Relaxed structures from a DFT study of gaseous Hf(NMe2)2(OEt); name: bis(dimethylamido)(ethoxo)hafnium

They can include metastable forms and fragments. An ion may have rearranged or come apart. Learned potentials proposed many of the starting structures.

The neutral form of Hf(NMe2)2(OEt) (6 C, 17 H, 1 Hf, 2 N and 1 O atoms, doublet), relaxed in ωB97X-D3(BJ):
27
pbc="F F F"
Hf -0.002 -0.279 -0.112
C 0.076 1.579 -2.696
N 0.229 1.391 -1.269
C 0.597 2.622 -0.59
H -0.212 0.637 -3.189
H 1.016 1.928 -3.169
H -0.709 2.326 -2.93
H -0.169 3.412 -0.723
H 0.706 2.452 0.495
H 1.561 3.025 -0.957
C -0.563 -2.411 -2.324
N -0.473 -2.094 -0.914
C -0.76 -3.24 -0.069
H -0.327 -1.528 -2.941
H 0.148 -3.21 -2.612
H -1.578 -2.752 -2.607
H -0.68 -2.966 0.996
H -0.054 -4.073 -0.254
H -1.784 -3.628 -0.237
C 0.554 1.591 3.405
C 0.197 0.129 3.178
O 0.087 -0.177 1.817
H 1.519 1.833 2.932
H -0.218 2.251 2.976
H 0.634 1.811 4.482
H -0.761 -0.107 3.679
H 0.966 -0.522 3.633

The cation of Hf(NMe2)2(OEt) (6 C, 17 H, 1 Hf, 2 N and 1 O atoms, charge +1, singlet), relaxed in ωB97X-D3(BJ):
27
pbc="F F F"
Hf 1.019 -0.462 0.076
C 0.207 1.378 -2.414
N 0.803 1.12 -1.11
C 1.2 2.35 -0.417
H -0.11 0.44 -2.89
H 0.929 1.88 -3.082
H -0.679 2.028 -2.317
H 0.339 3.022 -0.256
H 1.628 2.125 0.58
H 1.97 2.896 -0.987
C -0.917 -2.984 -0.095
N 0.064 -2.041 -0.611
C 0.42 -2.242 -2.015
H -1.125 -2.768 0.963
H -1.862 -2.913 -0.659
H -0.544 -4.019 -0.174
H 1.193 -1.507 -2.334
H -0.443 -2.104 -2.688
H 0.846 -3.245 -2.183
C -1.257 1.3 2.69
C -0.012 0.502 3.026
O 0.518 -0.125 1.857
H -1.03 2.101 1.969
H -2.036 0.649 2.263
H -1.664 1.767 3.6
H -0.231 -0.292 3.757
H 0.775 1.146 3.451

The anion of Hf(NMe2)2(OEt) (6 C, 17 H, 1 Hf, 2 N and 1 O atoms, charge -1, singlet), relaxed in ωB97X-D3(BJ):
27
pbc="F F F"
Hf -0.047 -0.092 -0.475
C -1.946 1.885 -1.658
N -1.858 0.476 -1.348
C -3.025 -0.251 -1.765
H -2.096 2.078 -2.742
H -2.784 2.384 -1.117
H -1.01 2.403 -1.375
H -2.919 -1.319 -1.512
H -3.201 -0.176 -2.863
H -3.951 0.114 -1.266
C 1.635 1.316 1.706
N 0.344 1.243 1.068
C -0.616 2.138 1.662
H 2.084 2.332 1.642
H 1.585 1.051 2.787
H 2.342 0.619 1.225
H -0.323 3.208 1.551
H -0.744 1.953 2.752
H -1.606 2.01 1.195
C 2.759 -3.031 0.654
C 1.798 -2.858 -0.522
O 1.163 -1.63 -0.483
H 2.211 -2.952 1.607
H 3.264 -4.013 0.615
H 3.527 -2.241 0.638
H 1.052 -3.68 -0.504
H 2.362 -2.965 -1.472
